Relaxed crystal structures

NiIn15Sb8P8 (C2), relaxed in r2SCAN+rVV10:
{"group": "C2", "cell": {"a": 12.324, "b": 12.308, "c": 13.635, "beta": 116.58}, "sites": [["Ni", "2a", 0, 0, 0], ["In", "2a", 0, 0.489, 0], ["In", "2b", 0, 0.2405, 0.5], ["In", "2b", 0, 0.7399, 0.5], ["In", "4c", 0.1384, 0.7288, 0.2442], ["In", "4c", 0.1388, 0.9716, 0.7574], ["In", "4c", 0.1411, 0.2148, 0.2444], ["In", "4c", 0.1467, 0.474, 0.7526], ["In", "4c", 0.2481, 0.4556, 0.4917], ["In", "4c", 0.2491, 0.7054, 0.9955], ["Sb", "4c", 0.0575, 0.8607, 0.8945], ["Sb", "4c", 0.0591, 0.6005, 0.3695], ["Sb", "4c", 0.0625, 0.3459, 0.8742], ["Sb", "4c", 0.064, 0.0959, 0.3766], ["P", "4c", 0.1715, 0.0837, 0.1122], ["P", "4c", 0.1881, 0.5986, 0.1239], ["P", "4c", 0.1878, 0.8444, 0.6331], ["P", "4c", 0.1887, 0.3497, 0.6227]]}

WIn15Sb8P8 (C2), relaxed in r2SCAN+rVV10:
{"group": "C2", "cell": {"a": 12.376, "b": 12.4, "c": 13.687, "beta": 116.49}, "sites": [["W", "2a", 0, 0, 0], ["In", "2a", 0, 0.5002, 0], ["In", "2b", 0, 0.2498, 0.5], ["In", "2b", 0, 0.7502, 0.5], ["In", "4c", 0.1049, 0.0187, 0.7525], ["In", "4c", 0.1076, 0.265, 0.2477], ["In", "4c", 0.1103, 0.5169, 0.7517], ["In", "4c", 0.1109, 0.7693, 0.249], ["In", "4c", 0.2475, 0.5334, 0.4943], ["In", "4c", 0.2472, 0.7866, 0.9971], ["Sb", "4c", 0.1779, 0.134, 0.1167], ["Sb", "4c", 0.1862, 0.3931, 0.6224], ["Sb", "4c", 0.1868, 0.8903, 0.6299], ["Sb", "4c", 0.1888, 0.6416, 0.124], ["P", "4c", 0.0538, 0.9, 0.8826], ["P", "4c", 0.06, 0.6436, 0.3716], ["P", "4c", 0.0626, 0.3908, 0.875], ["P", "4c", 0.0657, 0.141, 0.3768]]}

MnIn15Sb8P8 (C2), relaxed in r2SCAN+rVV10:
{"group": "C2", "cell": {"a": 12.359, "b": 12.382, "c": 13.709, "beta": 116.45}, "sites": [["Mn", "2a", 0, 0, 0], ["In", "2a", 0, 0.4892, 0], ["In", "2b", 0, 0.2401, 0.5], ["In", "2b", 0, 0.7393, 0.5], ["In", "4c", 0.1393, 0.9713, 0.7549], ["In", "4c", 0.1403, 0.7249, 0.2471], ["In", "4c", 0.1431, 0.2211, 0.2485], ["In", "4c", 0.1432, 0.4735, 0.7506], ["In", "4c", 0.2494, 0.7055, 0.9974], ["In", "4c", 0.2494, 0.9563, 0.5027], ["Sb", "4c", 0.0592, 0.8523, 0.8861], ["Sb", "4c", 0.0625, 0.3465, 0.8746], ["Sb", "4c", 0.0621, 0.5983, 0.3733], ["Sb", "4c", 0.0626, 0.0974, 0.3747], ["P", "4c", 0.1821, 0.0924, 0.1217], ["P", "4c", 0.1861, 0.8472, 0.6281], ["P", "4c", 0.1882, 0.3482, 0.624], ["P", "4c", 0.1883, 0.5972, 0.1243]]}

CrIn15Sb8P8 (C2), relaxed in r2SCAN+rVV10:
{"group": "C2", "cell": {"a": 12.427, "b": 12.297, "c": 13.686, "beta": 116.39}, "sites": [["Cr", "2a", 0, 0, 0], ["In", "2a", 0, 0.4826, 0], ["In", "2b", 0, 0.2332, 0.5], ["In", "2b", 0, 0.7335, 0.5], ["In", "4c", 0.1368, 0.4654, 0.7475], ["In", "4c", 0.1402, 0.7226, 0.2456], ["In", "4c", 0.1408, 0.9661, 0.7559], ["In", "4c", 0.1436, 0.2101, 0.2473], ["In", "4c", 0.2483, 0.6999, 0.9974], ["In", "4c", 0.2493, 0.9498, 0.5048], ["Sb", "4c", 0.0604, 0.3376, 0.8742], ["Sb", "4c", 0.0596, 0.8508, 0.8893], ["Sb", "4c", 0.0621, 0.0896, 0.375], ["Sb", "4c", 0.0642, 0.5945, 0.373], ["P", "4c", 0.1874, 0.0808, 0.1218], ["P", "4c", 0.1872, 0.3428, 0.6225], ["P", "4c", 0.1868, 0.5918, 0.1241], ["P", "4c", 0.1869, 0.8389, 0.6305]]}

VIn15Sb8P8 (C2), relaxed in r2SCAN+rVV10:
{"group": "C2", "cell": {"a": 12.366, "b": 12.381, "c": 13.723, "beta": 116.68}, "sites": [["V", "2a", 0, 0, 0], ["In", "2a", 0, 0.5042, 0], ["In", "2b", 0, 0.2538, 0.5], ["In", "2b", 0, 0.7549, 0.5], ["In", "4c", 0.1061, 0.0216, 0.7515], ["In", "4c", 0.1079, 0.2688, 0.2469], ["In", "4c", 0.1079, 0.7738, 0.2489], ["In", "4c", 0.1128, 0.5227, 0.7531], ["In", "4c", 0.2473, 0.5378, 0.496], ["In", "4c", 0.2481, 0.7891, 0.9992], ["Sb", "4c", 0.1771, 0.1405, 0.1148], ["Sb", "4c", 0.1867, 0.3969, 0.6237], ["Sb", "4c", 0.188, 0.6461, 0.1255], ["Sb", "4c", 0.1879, 0.8952, 0.6282], ["P", "4c", 0.0594, 0.6475, 0.372], ["P", "4c", 0.0588, 0.9015, 0.8807], ["P", "4c", 0.063, 0.3958, 0.8749], ["P", "4c", 0.065, 0.1455, 0.376]]}

RuIn15Sb8P8 (C2), relaxed in r2SCAN+rVV10:
{"group": "C2", "cell": {"a": 12.364, "b": 12.386, "c": 13.618, "beta": 116.79}, "sites": [["Ru", "2a", 0, 0, 0], ["In", "2a", 0, 0.5007, 0], ["In", "2b", 0, 0.2494, 0.5], ["In", "2b", 0, 0.7502, 0.5], ["In", "4c", 0.1046, 0.0175, 0.7545], ["In", "4c", 0.1061, 0.7732, 0.2454], ["In", "4c", 0.1068, 0.2637, 0.2459], ["In", "4c", 0.1153, 0.5184, 0.7544], ["In", "4c", 0.2452, 0.5339, 0.492], ["In", "4c", 0.2467, 0.7868, 0.9987], ["Sb", "4c", 0.1705, 0.133, 0.1094], ["Sb", "4c", 0.1871, 0.3933, 0.6226], ["Sb", "4c", 0.1873, 0.8899, 0.6312], ["Sb", "4c", 0.1887, 0.6423, 0.1255], ["P", "4c", 0.0571, 0.645, 0.3687], ["P", "4c", 0.0567, 0.904, 0.8896], ["P", "4c", 0.0632, 0.3916, 0.8749], ["P", "4c", 0.0662, 0.1403, 0.3768]]}

CuIn15Sb8P8 (C2), relaxed in r2SCAN+rVV10:
{"group": "C2", "cell": {"a": 12.291, "b": 12.39, "c": 13.565, "beta": 116.11}, "sites": [["Cu", "2a", 0, 0, 0], ["In", "2a", 0, 0.4834, 0], ["In", "2b", 0, 0.2368, 0.5], ["In", "2b", 0, 0.7353, 0.5], ["In", "4c", 0.1359, 0.9681, 0.7589], ["In", "4c", 0.1411, 0.7216, 0.2457], ["In", "4c", 0.143, 0.2149, 0.2451], ["In", "4c", 0.1484, 0.4711, 0.7533], ["In", "4c", 0.2475, 0.7019, 0.9945], ["In", "4c", 0.2498, 0.4517, 0.4927], ["Sb", "4c", 0.0535, 0.8505, 0.8943], ["Sb", "4c", 0.0596, 0.594, 0.3706], ["Sb", "4c", 0.0636, 0.341, 0.8741], ["Sb", "4c", 0.0648, 0.0927, 0.3756], ["P", "4c", 0.1736, 0.0835, 0.1148], ["P", "4c", 0.1849, 0.8416, 0.6328], ["P", "4c", 0.1885, 0.3445, 0.6227], ["P", "4c", 0.1891, 0.5916, 0.1235]]}
